Relaxed point defects in CsAlSi2Sb4Se12 (P-42c)

Each is one defect in a periodic cell, named by the atoms that it adds and removes. Nearby atoms may have rearranged, and its site needn't be the most stable one. Unless it was free, the lattice is the bulk crystal's, which may come from another functional.

One Sb vacancy (Al4Cs4Sb15Se48Si8, charge -2, atomic moments summing to 0.6 μB), loosely relaxed in r2SCAN+rVV10:
79
Lattice="0 10.6828 -10.2766 10.6828 0 -10.2766 -10.6828 0 -10.2766" pbc="T T T"
Se 1.627 9.54 -27.075
Al 0.049 10.657 -25.671
Sb 2.486 7.793 -25.364
Se 4.391 9.387 -24.654
Se -1.038 9.056 -24.258
Si -5.301 8.013 -23.118
Cs 0.166 5.405 -23.024
Se 3.844 6.701 -22.06
Se 0.874 8.852 -21.742
Se -4.217 9.395 -21.665
Se 6.486 9.392 -21.748
Sb 2.396 2.947 -20.776
Sb -2.255 7.852 -20.767
Al -0.044 10.66 -20.518
Sb -7.772 8.293 -20.304
Se -1.277 4.213 -19.473
Se 1.212 6.379 -19.538
Se 1.633 1.078 -19.171
Se 9.08 9.583 -19.167
Se -4.02 6.779 -19.083
Se 6.594 6.802 -19.084
Se -1.751 9.723 -19.088
Se 4.03 3.886 -18.99
Cs 4.964 10.206 -18.367
Si 2.563 5.414 -18.077
Si -7.979 5.33 -17.982
Si -2.647 5.33 -18.012
Si 7.992 5.388 -17.985
Se -4.043 3.874 -16.925
Se 6.616 3.941 -16.877
Se -6.583 6.78 -16.916
Se 4.022 6.78 -16.926
Se -1.589 1.065 -16.77
Se 1.552 9.543 -16.844
Se -1.256 6.419 -16.563
Se 1.286 4.272 -16.495
Se 9.406 6.453 -16.542
Sb 2.895 2.404 -15.673
Sb -2.876 8.283 -15.699
Sb 7.818 8.329 -15.65
Sb -2.381 2.893 -15.162
Sb 2.383 7.786 -15.179
Sb 8.308 2.971 -15.124
Se -4.299 1.336 -14.304
Se 6.436 1.329 -14.32
Se 4.297 9.381 -14.327
Se -1.082 9.1 -14.056
Se 1.131 1.579 -13.995
Se -6.847 4.1 -13.893
Se 3.877 4.063 -13.898
Se -3.809 6.629 -13.94
Se 6.847 6.628 -13.903
Si -5.363 2.736 -12.831
Si 5.335 2.675 -12.831
Cs -0.035 5.365 -12.843
Si -5.373 7.912 -12.821
Se 3.929 6.615 -11.761
Se 9.583 1.61 -11.67
Se -3.924 4.128 -11.739
Se 6.764 4.052 -11.716
Se 1.113 9.065 -11.679
Se -1.107 1.633 -11.648
Se -6.406 1.329 -11.362
Se 4.22 1.257 -11.434
Sb -2.393 7.795 -10.56
Sb 2.375 2.889 -10.547
Sb 7.767 2.338 -9.994
Sb -2.922 2.426 -10.028
Se -1.312 4.312 -9.182
Se 1.32 6.396 -9.19
Se 1.606 1.096 -8.903
Se 4.071 3.868 -8.796
Cs -5.359 0.02 -7.687
Se -1.55 1.214 -6.516
Se 1.322 4.25 -6.248
Sb 2.957 2.373 -5.4
Al 0.023 0.03 -5.146
Se 1.161 1.592 -3.745
Al 0.007 0.001 -0.007

One interstitial Se atom (Al4Cs4Sb16Se49Si8, charge -2), loosely relaxed in r2SCAN+rVV10:
81
Lattice="0 10.6828 -10.2766 10.6828 0 -10.2766 -10.6828 0 -10.2766" pbc="T T T"
Se 1.551 9.546 -27.116
Al -0.103 10.523 -25.686
Sb 2.315 7.728 -25.49
Se 4.136 9.389 -24.602
Se -1.02 8.861 -24.226
Cs 0.221 5.24 -23.155
Si -5.29 7.971 -23.08
Si 5.309 8.059 -23.145
Se 3.887 6.682 -21.987
Se 0.997 9.1 -21.825
Se 6.459 9.39 -21.668
Se -4.373 9.495 -21.658
Sb -2.459 7.956 -20.796
Sb -7.797 8.069 -20.421
Sb 2.904 8.404 -20.254
Sb 1.699 2.877 -20.155
Se -1.49 4.847 -19.941
Sb -2.184 2.284 -19.797
Se 1.365 6.529 -19.308
Se 9.222 9.478 -19.271
Se -1.757 9.755 -19.083
Se 6.636 6.801 -18.982
Se -4.186 7.042 -19.035
Se 3.816 3.773 -18.747
Se -0.009 2.254 -18.218
Si -2.717 5.551 -18.151
Si 2.727 5.495 -17.778
Se -3.937 3.868 -17.204
Se -6.701 6.773 -17.013
Se 6.587 3.912 -16.802
Se 4.186 6.95 -16.815
Se 1.691 9.678 -16.796
Se -2.07 0.589 -16.596
Se -1.363 6.54 -16.589
Se 9.416 6.326 -16.466
Se 1.346 4.679 -16.146
Sb -2.898 8.481 -15.758
Sb 2.67 2.451 -15.704
Sb 7.778 8.144 -15.552
Sb -2.352 2.845 -15.37
Sb 2.451 7.9 -15.092
Sb 8.206 2.885 -14.998
Se 6.368 1.137 -14.397
Se -4.328 1.554 -14.336
Se 4.379 9.434 -14.229
Se 0.806 1.638 -14.122
Se -3.925 6.757 -14.061
Se -1.085 9.177 -14.089
Se -6.777 4.307 -14.045
Se 3.883 3.866 -13.877
Se 6.876 6.507 -13.726
Si -5.277 3.031 -12.868
Si 5.335 2.449 -12.795
Cs -0.104 5.23 -12.804
Se -3.666 4.374 -11.918
Se 3.983 6.454 -11.862
Se 1.018 8.62 -11.857
Se -1.342 1.562 -11.709
Se 6.764 3.698 -11.676
Se 9.883 1.588 -11.601
Se 4.077 1.074 -11.433
Se -6.108 1.744 -11.313
Sb 2.371 2.86 -10.631
Sb -2.408 7.68 -10.558
Al 0.208 10.399 -10.471
Al -0.144 0.1 -10.235
Sb -3.182 2.516 -10.157
Se -8.383 0.381 -9.528
Se 1.25 6.219 -9.269
Se -1.342 4.229 -9.15
Se 1.476 1.211 -8.891
Se 4.08 3.832 -8.881
Cs 5.272 0.045 -7.796
Si 2.651 5.225 -7.769
Cs -5.305 0.116 -7.689
Si -2.666 5.289 -7.669
Se -1.449 1.31 -6.471
Se 1.301 4.153 -6.284
Sb 3.067 2.444 -5.376
Al 0.113 0.13 -5.108
Se 1.36 1.584 -3.662

One interstitial Se atom (Al4Cs4Sb16Se49Si8, charge -1, atomic moments summing to 0.6 μB), relaxed in r2SCAN+rVV10:
81
Lattice="0 10.6828 -10.2766 10.6828 0 -10.2766 -10.6828 0 -10.2766" pbc="T T T"
Se 1.507 9.492 -27.051
Al -0.076 10.573 -25.623
Sb 2.349 7.709 -25.436
Se 4.17 9.381 -24.586
Se -1.072 8.936 -24.192
Cs 0.066 5.307 -23.179
Si -5.311 7.964 -23.094
Si 5.301 8.025 -23.132
Se 3.882 6.635 -21.999
Se 1.064 9.105 -21.868
Se 6.423 9.391 -21.674
Se -4.354 9.459 -21.664
Sb -2.464 7.886 -20.798
Sb 2.013 2.868 -20.523
Sb -7.732 8.192 -20.389
Sb 2.92 8.359 -20.272
Sb -2.295 2.353 -20.017
Se -1.426 4.863 -19.783
Se 1.363 6.486 -19.355
Se 9.179 9.533 -19.316
Se -1.697 9.666 -19.102
Se 6.621 6.81 -19.027
Se -4.199 6.998 -19.028
Se 3.886 3.78 -18.889
Se 0.095 2.525 -18.543
Si -2.768 5.523 -18.058
Si 7.996 5.33 -17.952
Cs 5.314 10.64 -17.994
Si 2.726 5.432 -17.851
Se -3.987 3.837 -17.116
Se -6.659 6.769 -16.938
Se 6.586 3.908 -16.845
Se 4.181 6.871 -16.849
Se 1.638 9.555 -16.817
Se -1.92 0.715 -16.649
Se 9.398 6.4 -16.508
Se -1.374 6.51 -16.545
Se 1.376 4.604 -16.194
Sb -2.914 8.429 -15.691
Sb 2.776 2.449 -15.64
Sb 7.771 8.219 -15.559
Sb -2.418 2.827 -15.249
Sb 8.239 2.885 -15.072
Sb 2.455 7.81 -15.114
Se 6.387 1.196 -14.352
Se -4.369 1.413 -14.309
Se 4.358 9.391 -14.281
Se 0.916 1.649 -14.063
Se -1.097 9.161 -14.051
Se -6.806 4.199 -13.987
Se -3.919 6.7 -13.997
Se 3.905 3.942 -13.821
Se 6.862 6.539 -13.782
Si 5.379 2.532 -12.763
Si -5.386 2.84 -12.816
Cs -0.086 5.291 -12.806
Se 1.167 8.804 -11.874
Se -3.821 4.213 -11.837
Se 3.968 6.49 -11.809
Se -1.206 1.588 -11.657
Se 9.822 1.604 -11.742
Se 6.806 3.843 -11.657
Se 4.17 1.163 -11.362
Se -6.362 1.499 -11.337
Sb 2.363 2.857 -10.573
Sb -2.431 7.717 -10.587
Al 0.122 10.466 -10.534
Al -0.065 0.04 -10.212
Sb -3.019 2.471 -10.071
Se -8.708 0.487 -9.152
Se -1.323 4.26 -9.152
Se 1.261 6.394 -9.224
Se 4.051 3.904 -8.86
Se 1.548 1.151 -8.845
Si 2.64 5.317 -7.76
Cs -5.3 0.081 -7.71
Se -1.524 1.224 -6.516
Se 1.278 4.214 -6.302
Sb 3.006 2.452 -5.439
Al 0.076 0.06 -5.159
Se 1.296 1.569 -3.761

One interstitial Cs atom (Al4Cs5Sb16Se48Si8, charge +1), relaxed in r2SCAN+rVV10:
81
Lattice="0 10.6828 -10.2766 10.6828 0 -10.2766 -10.6828 0 -10.2766" pbc="T T T"
Se 1.502 9.492 -27.1
Al -0.097 10.447 -25.595
Sb 2.361 7.739 -25.437
Se 4.217 9.392 -24.618
Se -1.092 8.803 -24.19
Cs 0.042 5.344 -23.136
Se 3.892 6.646 -22.027
Se 1.093 9.103 -21.943
Se -4.311 9.382 -21.666
Se 6.446 9.37 -21.667
Sb -2.43 7.838 -20.763
Sb -7.802 8.109 -20.356
Sb 2.892 8.346 -20.298
Se -1.57 4.594 -19.76
Se 1.314 6.451 -19.398
Se 9.183 9.477 -19.25
Se 6.631 6.753 -19.082
Se -1.662 9.674 -19.149
Se -4.179 6.976 -18.986
Se 3.937 3.779 -18.944
Cs 0.131 2.447 -18.011
Si -2.789 5.464 -18.012
Cs 5.242 10.617 -17.976
Cs -5.27 10.66 -17.983
Si 2.779 5.479 -17.944
Se -4.022 3.829 -16.994
Se 4.192 6.983 -16.976
Se 6.576 3.841 -16.916
Se -6.655 6.731 -16.904
Se 1.64 9.649 -16.762
Se -1.327 6.439 -16.558
Se -2.041 0.594 -16.523
Se 9.378 6.31 -16.511
Se 1.593 4.662 -16.145
Sb -2.9 8.358 -15.705
Sb 2.937 2.417 -15.595
Sb 7.752 8.138 -15.603
Sb -2.441 2.786 -15.159
Sb 2.473 7.832 -15.154
Sb 8.245 2.904 -15.128
Se 6.399 1.204 -14.343
Se -4.376 1.371 -14.285
Se 4.366 9.378 -14.257
Se 0.928 1.634 -14.181
Se -3.921 6.656 -13.996
Se -1.12 9.088 -14.028
Se -6.853 4.167 -13.905
Se 3.878 3.959 -13.783
Se 6.804 6.474 -13.832
Si -5.291 2.892 -12.87
Si -5.353 8.029 -12.872
Si 5.318 2.493 -12.806
Cs -0.074 5.276 -12.812
Si 5.367 7.916 -12.82
Se 6.739 3.94 -11.777
Se -3.767 4.203 -11.819
Se 3.948 6.465 -11.796
Se 1.071 8.692 -11.839
Se -1.142 1.595 -11.736
Se 9.684 1.622 -11.589
Se -6.197 1.409 -11.413
Se 4.221 1.161 -11.324
Sb -8.203 2.787 -10.665
Sb -2.391 7.696 -10.591
Sb 2.387 2.864 -10.527
Al 0.067 10.418 -10.519
Al -0.035 0.027 -10.29
Sb -2.926 2.408 -10.085
Sb 7.764 2.358 -10.033
Se -8.609 0.534 -9.413
Se -1.282 4.206 -9.159
Se 1.276 6.251 -9.185
Se 1.545 1.115 -8.871
Se 4.074 3.792 -8.75
Si 2.664 5.237 -7.683
Si -2.693 5.279 -7.722
Se -1.522 1.179 -6.494
Se 1.275 4.171 -6.217
Sb 2.934 2.368 -5.326
Al 0.028 0.037 -5.068
Se 1.161 1.602 -3.635

One interstitial Al atom (Al5Cs4Sb16Se48Si8, charge +3), loosely relaxed in r2SCAN+rVV10:
81
Lattice="0 10.6828 -10.2766 10.6828 0 -10.2766 -10.6828 0 -10.2766" pbc="T T T"
Se 1.733 9.645 -27.213
Al 0.193 10.666 -25.719
Sb 2.466 7.841 -25.502
Se 4.366 9.411 -24.646
Se -1.116 9.151 -24.453
Cs -0.11 5.486 -23.306
Si -5.312 8.001 -23.13
Se 3.852 6.612 -22.151
Se 1.083 9.072 -22.074
Se -4.23 9.392 -21.669
Se 6.343 9.412 -21.624
Sb 2.478 3.102 -21.131
Sb -2.321 7.839 -20.816
Al 10.502 10.677 -20.59
Sb 2.854 8.292 -20.414
Sb -7.722 8.264 -20.207
Se 1.217 6.397 -19.574
Se -1.385 4.211 -19.398
Se 1.443 1.344 -19.306
Se 4.066 3.927 -19.234
Se -1.551 9.66 -19.214
Se 6.554 6.787 -19.109
Se 8.973 9.66 -19.085
Se -3.971 6.805 -19.023
Si 2.674 5.375 -18.167
Al 0.006 2.772 -18.007
Cs -5.108 10.606 -18.017
Cs 5.133 10.582 -17.952
Si -7.955 5.313 -17.922
Si -2.667 5.414 -17.814
Se 6.575 3.848 -17.04
Se -6.529 6.745 -16.865
Se 3.985 6.749 -16.943
Se 1.551 9.619 -16.773
Se -1.439 1.335 -16.722
Se -4.054 3.965 -16.729
Se 1.377 4.199 -16.575
Se 9.359 6.402 -16.602
Se -1.199 6.439 -16.425
Sb 7.755 8.272 -15.786
Sb 3.165 2.276 -15.613
Sb -2.829 8.328 -15.561
Sb 8.242 2.943 -15.248
Sb 2.357 7.83 -15.154
Sb -2.456 3.078 -14.872
Se -4.21 1.239 -14.332
Se 6.316 1.396 -14.345
Se 4.282 9.385 -14.319
Se 1.357 1.507 -14.012
Se 6.833 6.64 -13.957
Se -6.805 3.997 -13.865
Se 3.846 4.165 -13.949
Se -1.027 9.053 -13.91
Se -3.807 6.631 -13.834
Si -5.337 2.581 -12.854
Si 5.327 2.821 -12.856
Si -5.328 8.014 -12.859
Cs 0.138 5.469 -12.663
Se -0.971 1.687 -11.775
Se -3.872 4.008 -11.848
Se 9.304 1.514 -11.737
Se 6.792 4.177 -11.749
Se 3.918 6.629 -11.739
Se 1.185 9.185 -11.559
Se -6.465 1.246 -11.375
Se 4.354 1.387 -11.369
Sb 2.44 2.934 -10.451
Sb -2.439 7.838 -10.503
Al 0.057 0.027 -10.379
Sb 7.512 2.279 -10.117
Sb -2.782 2.359 -10.098
Se -1.273 4.297 -9.23
Se 1.345 6.399 -9.114
Se 1.66 1.044 -8.924
Se 4.116 3.819 -8.659
Si -2.717 5.335 -7.793
Se -1.61 1.077 -6.502
Se 1.286 4.277 -6.207
Sb 2.802 2.345 -5.343
Al -0.026 0.027 -5.042
Se 0.987 1.702 -3.659

One interstitial Al atom (Al5Cs4Sb16Se48Si8, charge +2, atomic moments summing to 0.5 μB), loosely relaxed in r2SCAN+rVV10:
81
Lattice="0 10.6828 -10.2766 10.6828 0 -10.2766 -10.6828 0 -10.2766" pbc="T T T"
Se 1.694 9.683 -27.107
Sb 2.475 7.842 -25.465
Se 4.377 9.403 -24.613
Se -1.179 9.161 -24.393
Cs -0.084 5.491 -23.295
Se 3.861 6.6 -22.134
Se 1.09 9.109 -22.063
Se -4.259 9.375 -21.667
Se 6.369 9.388 -21.63
Sb 2.461 3.076 -21.086
Sb -2.318 7.839 -20.832
Sb 2.844 8.276 -20.405
Sb -7.737 8.274 -20.254
Se 1.202 6.397 -19.615
Se -1.368 4.192 -19.413
Se 1.462 1.307 -19.274
Se 4.034 3.919 -19.213
Se -1.563 9.644 -19.207
Se 6.551 6.807 -19.082
Se 9 9.643 -19.097
Se -3.96 6.788 -19.045
Si 2.578 5.327 -18.142
Al 0.038 2.79 -17.978
Si 7.968 5.368 -18.025
Cs 5.148 10.573 -17.982
Cs -5.157 10.666 -17.99
Si -7.957 5.342 -17.949
Si -2.645 5.404 -17.836
Se 6.595 3.904 -16.954
Se 3.945 6.722 -16.981
Se -6.546 6.799 -16.901
Se -1.467 1.313 -16.762
Se -4.053 3.962 -16.768
Se 1.559 9.595 -16.823
Se 1.296 4.244 -16.581
Se 9.375 6.467 -16.592
Se -1.215 6.457 -16.426
Sb 7.731 8.295 -15.764
Sb -2.876 8.326 -15.606
Al 0.124 0.024 -15.355
Sb 3.29 1.905 -15.341
Sb 8.353 2.966 -15.248
Sb 2.35 7.804 -15.192
Sb -2.435 3.057 -14.931
Se -4.21 1.25 -14.332
Se 6.52 1.384 -14.278
Se 4.263 9.375 -14.337
Se 1.138 1.642 -13.96
Se 3.917 4.07 -14.017
Se 6.802 6.629 -13.972
Se -1.056 9.078 -13.975
Se -6.802 4.002 -13.898
Se -3.801 6.614 -13.858
Si -5.341 2.599 -12.86
Si 5.406 2.816 -12.882
Si -5.312 7.983 -12.852
Si 5.347 7.992 -12.866
Cs 0.131 5.425 -12.718
Se -3.901 4.022 -11.816
Se 3.892 6.613 -11.762
Se 9.365 1.543 -11.725
Se -1.051 1.687 -11.707
Se 6.839 4.193 -11.739
Se 1.158 9.181 -11.595
Se -6.465 1.245 -11.39
Se 4.418 1.384 -11.38
Sb 2.484 2.927 -10.511
Sb -2.427 7.813 -10.492
Al 0.049 0.044 -10.353
Al 10.522 0.003 -10.316
Sb 7.542 2.292 -10.121
Sb -2.84 2.396 -10.029
Se -1.296 4.324 -9.204
Se 1.329 6.422 -9.128
Se 1.689 1.073 -8.942
Se 4.122 3.867 -8.7
Se -1.587 1.113 -6.573
Se 1.299 4.303 -6.219
Sb 2.82 2.358 -5.385
Al -0.027 0.02 -5.12
Se 1.01 1.669 -3.719

One interstitial Si atom (Al4Cs4Sb16Se48Si9, charge +4), relaxed in r2SCAN+rVV10:
81
Lattice="0 10.6828 -10.2766 10.6828 0 -10.2766 -10.6828 0 -10.2766" pbc="T T T"
Se 1.776 9.616 -27.229
Al 0.265 10.624 -25.713
Sb 2.477 7.805 -25.506
Se 4.365 9.378 -24.638
Se -1.163 9.206 -24.47
Cs -0.139 5.49 -23.34
Se 3.846 6.595 -22.127
Se 1.095 9.081 -22.089
Se -4.237 9.36 -21.663
Se 6.336 9.388 -21.617
Sb -2.294 7.828 -20.851
Al 10.409 10.638 -20.548
Sb 2.842 8.287 -20.413
Sb -7.716 8.243 -20.186
Se 1.178 6.392 -19.612
Se 1.319 1.389 -19.264
Se 4.032 3.925 -19.301
Se -1.345 4.108 -19.308
Se -1.555 9.646 -19.231
Se -3.918 6.687 -19.075
Se 6.514 6.76 -19.083
Se 8.894 9.646 -19.03
Si 2.63 5.356 -18.226
Si -0.01 2.746 -17.982
Cs -5.094 10.55 -18.036
Si -7.941 5.292 -17.908
Cs 5.095 10.544 -17.927
Si -2.641 5.386 -17.75
Se 6.537 3.819 -17.048
Se 3.924 6.641 -16.897
Se -6.505 6.723 -16.864
Se 1.527 9.592 -16.768
Se -1.347 1.383 -16.707
Se -4.058 3.963 -16.668
Se 1.324 4.105 -16.653
Se 9.332 6.379 -16.598
Se -1.185 6.428 -16.379
Sb 7.729 8.256 -15.797
Sb 3.243 2.187 -15.561
Sb -2.844 8.306 -15.54
Sb 8.211 2.922 -15.266
Sb 2.306 7.81 -15.129
Sb -2.499 3.119 -14.767
Se 6.251 1.387 -14.356
Se -4.219 1.206 -14.344
Se 4.257 9.354 -14.332
Se 1.418 1.446 -13.979
Se 6.82 6.626 -13.96
Se 3.826 4.151 -13.942
Se -1.052 9.056 -13.888
Se -6.85 3.949 -13.777
Se -3.812 6.607 -13.815
Si 5.352 7.982 -12.856
Si -5.348 2.511 -12.837
Si 5.328 2.838 -12.846
Si -5.335 7.987 -12.843
Cs 0.133 5.487 -12.618
Se -3.867 3.961 -11.883
Se -0.946 1.691 -11.767
Se 9.231 1.448 -11.734
Se 6.809 4.169 -11.736
Se 3.894 6.615 -11.739
Se 1.194 9.243 -11.508
Se -6.493 1.194 -11.357
Se 4.405 1.387 -11.339
Sb -8.203 3.116 -10.956
Sb -2.47 7.814 -10.462
Al 0.067 0.016 -10.378
Sb 2.454 2.919 -10.426
Sb 7.418 2.191 -10.14
Sb -2.767 2.334 -10.093
Se -1.289 4.287 -9.219
Se 1.354 6.371 -9.099
Se 1.659 1.033 -8.907
Se 4.127 3.793 -8.632
Si -2.747 5.309 -7.783
Se -1.645 1.055 -6.518
Se 1.283 4.267 -6.2
Sb 2.765 2.326 -5.318
Al -0.063 0.003 -5.054
Se 0.929 1.685 -3.662

One interstitial Si atom (Al4Cs4Sb16Se48Si9, charge +3, atomic moments summing to 0.5 μB), loosely relaxed in r2SCAN+rVV10:
81
Lattice="0 10.6828 -10.2766 10.6828 0 -10.2766 -10.6828 0 -10.2766" pbc="T T T"
Se 1.805 9.663 -27.228
Sb 2.469 7.831 -25.526
Se 4.361 9.387 -24.638
Se -1.121 9.225 -24.49
Cs -0.07 5.482 -23.339
Se 3.842 6.612 -22.115
Se 1.116 9.105 -22.073
Se -4.219 9.373 -21.665
Se 6.357 9.382 -21.631
Sb -2.281 7.818 -20.875
Al 10.427 10.639 -20.571
Sb 2.859 8.308 -20.396
Sb -7.733 8.257 -20.202
Se 1.214 6.399 -19.585
Se -1.279 4.107 -19.373
Se 1.367 1.383 -19.318
Se 4.057 3.917 -19.251
Se -1.532 9.576 -19.198
Se -3.915 6.664 -19.137
Se 6.529 6.775 -19.057
Se 8.903 9.636 -19.064
Si 2.649 5.341 -18.194
Si 0.002 2.679 -18.03
Si 7.955 5.333 -18.027
Cs -5.118 10.545 -18.017
Si -7.954 5.305 -17.926
Cs 5.137 10.584 -17.928
Si -2.656 5.334 -17.817
Se 6.56 3.854 -16.993
Se 3.936 6.627 -16.853
Se -6.515 6.735 -16.886
Se -1.34 1.388 -16.819
Se -4.069 3.88 -16.842
Se 1.542 9.557 -16.783
Se 1.3 4.076 -16.68
Se 9.35 6.411 -16.573
Se -1.227 6.38 -16.408
Sb 7.747 8.292 -15.784
Sb -2.876 8.263 -15.567
Al 0.219 0.009 -15.509
Sb 3.179 2.19 -15.538
Al -0.05 10.666 -15.363
Sb 8.242 2.91 -15.24
Sb 2.302 7.798 -15.107
Sb -2.671 3.342 -14.676
Se -4.168 1.259 -14.274
Se 6.289 1.374 -14.34
Se 4.251 9.362 -14.337
Se 1.332 1.482 -13.979
Se 6.829 6.65 -13.957
Se 3.831 4.137 -13.919
Se -1.078 9.045 -13.929
Se -6.8 3.958 -13.784
Se -3.844 6.572 -13.834
Si -5.331 7.986 -12.85
Si 5.357 8.004 -12.854
Si -5.327 2.521 -12.777
Si 5.332 2.808 -12.837
Cs 0.061 5.422 -12.633
Se 9.27 1.451 -11.762
Se -1.049 1.647 -11.711
Se 6.811 4.166 -11.748
Se 3.904 6.627 -11.74
Se -3.989 3.975 -11.626
Se 1.158 9.191 -11.538
Se -6.534 1.164 -11.364
Se 4.379 1.372 -11.34
Sb -8.166 3.116 -10.926
Sb 2.417 2.901 -10.465
Sb -2.46 7.79 -10.476
Al 0.043 0.011 -10.349
Sb 7.504 2.239 -10.124
Sb -2.804 2.317 -9.966
Se -1.285 4.281 -9.174
Se 1.335 6.387 -9.109
Se 1.655 1.037 -8.9
Se 4.091 3.812 -8.69
Se -1.648 1.052 -6.524
Se 1.304 4.265 -6.192
Sb 2.825 2.342 -5.325
Se 0.976 1.648 -3.697

One interstitial Sb atom (Al4Cs4Sb17Se48Si8, charge +5), relaxed in r2SCAN+rVV10:
81
Lattice="0 10.6828 -10.2766 10.6828 0 -10.2766 -10.6828 0 -10.2766" pbc="T T T"
Se 0.96 9.17 -27.162
Sb 2.476 7.745 -25.272
Se 4.253 9.547 -24.741
Se -1.385 9.23 -24.479
Cs -0.351 5.546 -23.283
Si 5.325 8.151 -23.25
Se 3.753 6.735 -22.35
Se 0.944 9.054 -22.171
Se -4.296 9.393 -21.741
Se 6.34 9.422 -21.667
Se -0.65 1.671 -21.146
Sb -2.424 7.87 -20.773
Sb 2.748 8.358 -20.522
Sb -7.52 8.11 -20.241
Se 1.209 6.406 -19.628
Se 3.892 3.797 -19.36
Se -1.565 4.476 -19.4
Se 6.451 6.606 -19.291
Se -1.591 9.738 -19.259
Se 8.873 9.378 -19.113
Se -4.12 6.979 -18.93
Se 1.865 0.065 -18.468
Sb 0.318 2.62 -18.507
Si 2.697 5.418 -18.224
Cs 5.079 10.598 -18.026
Si -8.002 5.267 -17.874
Si -2.8 5.581 -17.743
Se 6.523 3.75 -17.135
Se 4.04 6.839 -17.074
Se -1.483 1.404 -16.951
Se -4.132 4.071 -16.672
Se 9.238 6.34 -16.655
Se -6.619 6.72 -16.747
Se 1.556 9.71 -16.72
Se 1.456 4.313 -16.539
Se -1.222 6.541 -16.441
Sb 7.596 8.198 -15.872
Sb 3.161 2.366 -15.706
Sb -2.786 8.469 -15.553
Al -0.075 0.084 -15.424
Sb 8.213 2.961 -15.306
Sb 2.396 7.805 -15.229
Sb -2.423 3.13 -14.967
Se -4.167 1.238 -14.482
Se 6.423 1.289 -14.348
Se 4.286 9.355 -14.346
Se 1.296 1.534 -14.157
Se 6.794 6.568 -14.015
Se -3.908 6.724 -13.958
Se 3.932 4.077 -13.933
Se -6.785 3.977 -13.789
Se -1.043 9.123 -13.808
Si -5.204 2.516 -12.923
Si 5.384 2.669 -12.863
Si 5.364 7.939 -12.906
Cs 0.231 5.471 -12.736
Se -3.786 4.025 -12.002
Se -0.936 1.725 -11.871
Se 6.936 4.023 -11.815
Se 3.994 6.483 -11.814
Se 1.4 9.124 -11.57
Se -6.421 1.25 -11.463
Se 4.332 1.338 -11.351
Sb -8.049 3.279 -11.35
Sb -2.53 7.686 -10.655
Al 0.011 0.046 -10.46
Sb 2.443 2.926 -10.472
Sb -2.746 2.381 -10.191
Al 0.09 10.202 -9.952
Sb 7.633 2.403 -9.946
Se -1.245 4.284 -9.262
Se 1.391 6.382 -9.117
Se 1.636 1.004 -8.993
Se 4.083 3.777 -8.601
Si -2.788 5.256 -7.882
Cs -4.98 0.036 -7.787
Se -1.522 1.115 -6.517
Se 1.204 4.258 -6.169
Sb 2.674 2.312 -5.305
Al -0.043 0.044 -4.968
Se 0.896 1.754 -3.556

One interstitial Sb atom (Al4Cs4Sb17Se48Si8, charge +3), loosely relaxed in r2SCAN+rVV10:
81
Lattice="0 10.6828 -10.2766 10.6828 0 -10.2766 -10.6828 0 -10.2766" pbc="T T T"
Al -0.114 10.68 -30.641
Se 1.599 9.406 -27.186
Al -0.09 10.392 -25.852
Sb 2.439 7.713 -25.423
Se 4.344 9.377 -24.721
Se -1.185 8.922 -24.359
Cs -0.138 5.381 -23.238
Se 1.143 9.156 -22.212
Se 3.929 6.688 -22.123
Se -4.281 9.367 -21.652
Se 6.482 9.428 -21.707
Sb 2.342 3.073 -20.904
Sb -2.406 7.779 -20.816
Sb 2.908 8.468 -20.506
Sb -7.716 8.191 -20.102
Se -1.4 4.287 -19.457
Se 1.331 6.57 -19.539
Se 4.143 4.032 -19.31
Se 6.632 6.659 -19.261
Se -1.514 9.611 -19.286
Se 9.007 9.49 -19.054
Se -4.04 6.858 -18.956
Se 1.422 1.374 -18.919
Si 2.945 5.648 -18.248
Cs -5.056 10.53 -17.989
Si -2.713 5.389 -17.86
Sb -0.128 2.834 -17.261
Se 6.58 3.738 -17.088
Se 4.248 7.135 -17.136
Se -4.105 3.909 -16.802
Se -6.58 6.623 -16.823
Se 1.589 9.684 -16.795
Se -1.973 0.854 -16.703
Se 9.289 6.291 -16.573
Se 1.865 4.649 -16.462
Se -1.179 6.346 -16.487
Sb 3.308 2.506 -15.777
Sb 7.652 8.133 -15.725
Sb -2.714 8.281 -15.558
Sb 8.253 2.89 -15.252
Sb 2.465 7.833 -15.28
Al 0.003 10.675 -15.298
Sb -2.614 2.851 -14.923
Se 0.932 1.814 -14.773
Se -4.497 1.213 -14.266
Se 6.358 1.31 -14.334
Se 4.253 9.411 -14.24
Se 6.701 6.535 -13.895
Se -3.805 6.604 -13.883
Se -0.9 8.958 -13.892
Se 3.868 4.049 -13.814
Se -6.959 4.035 -13.708
Si -5.272 8.05 -12.908
Si 5.355 2.651 -12.782
Cs 0.137 5.425 -12.774
Si 5.298 7.968 -12.808
Si -5.475 2.616 -12.727
Se -0.984 1.655 -11.912
Se -3.896 3.995 -11.846
Se 6.78 4.058 -11.699
Se 3.845 6.596 -11.705
Se 9.485 1.535 -11.556
Se 4.259 1.258 -11.361
Se 1.313 9.348 -11.429
Se -6.561 1.264 -11.221
Sb -2.347 7.788 -10.608
Al 0.029 0.008 -10.492
Sb 2.396 2.895 -10.504
Sb -2.768 2.296 -10.178
Sb 7.645 2.318 -9.983
Se -1.221 4.174 -9.24
Se 1.296 6.325 -9.118
Se 1.541 1.051 -8.967
Se 4.051 3.762 -8.684
Si -2.696 5.232 -7.847
Cs 5.111 0.062 -7.723
Si 2.661 5.232 -7.638
Se -1.608 1 -6.483
Se 1.214 4.201 -6.203
Sb 2.792 2.363 -5.257
Se 0.971 1.656 -3.616
